Relaxed structures from a DFT study of the CsCl-type RuSi(110) / 6.7 F atoms per nm² / CsCl-type RuSi(110) junction

They can include metastable forms and reference structures, such as a clean host or a free molecule. Learned potentials proposed many of the starting structures, and made any amorphous part.

One of the parted halves (F3Ru24Si24), relaxed in r2SCAN with the first 20 atoms held:
51
Lattice="7.1372 0 0 2.3791 8.4112 0 0 0 35" pbc="T T F"
Ru 2.498 0.792 25.018
Si 4.877 1.633 25.018
Ru 7.256 2.474 25.018
Si 2.498 3.315 25.018
Ru 4.877 4.156 25.018
Si 7.256 4.997 25.018
Ru 2.498 5.839 25.018
Si 4.877 6.68 25.018
Ru 7.256 7.521 25.018
Si 2.498 8.362 25.018
Ru 6.066 0.792 27.078
Si 1.308 1.633 27.078
Ru 3.687 2.474 27.078
Si 6.066 3.315 27.078
Ru 1.308 4.156 27.078
Si 3.687 4.997 27.078
Ru 6.066 5.839 27.078
Si 8.445 6.68 27.078
Ru 3.687 7.521 27.078
Si 6.066 8.362 27.078
F 5.721 4.291 15.806
F 7.88 3.628 16.867
Si 6.324 4.051 17.255
F 5.805 2.501 17.527
Ru 1.512 4.343 18.913
Si 3.762 5.132 18.873
Ru 6.106 5.721 18.916
Si 8.449 6.712 18.927
Si 6.077 8.14 18.892
Ru 5.902 0.696 18.954
Ru 3.69 7.502 18.972
Si 0.124 0.001 20.823
Si 2.461 3.32 20.83
Si 7.294 4.944 20.822
Ru 2.577 0.838 20.92
Si 4.906 1.627 20.897
Si 4.864 6.674 20.898
Ru 7.247 2.478 20.963
Ru 4.801 4.13 20.968
Ru 2.506 5.883 21.026
Ru 7.217 7.461 20.995
Si 1.305 1.654 22.909
Si 6.079 3.298 22.93
Si 6.047 8.388 22.942
Ru 6.063 0.774 22.98
Ru 3.689 2.47 23.007
Ru 1.313 4.164 22.99
Si 3.699 4.976 22.955
Ru 6.05 5.814 23.004
Si 8.442 6.678 22.981
Ru 3.709 7.555 22.992
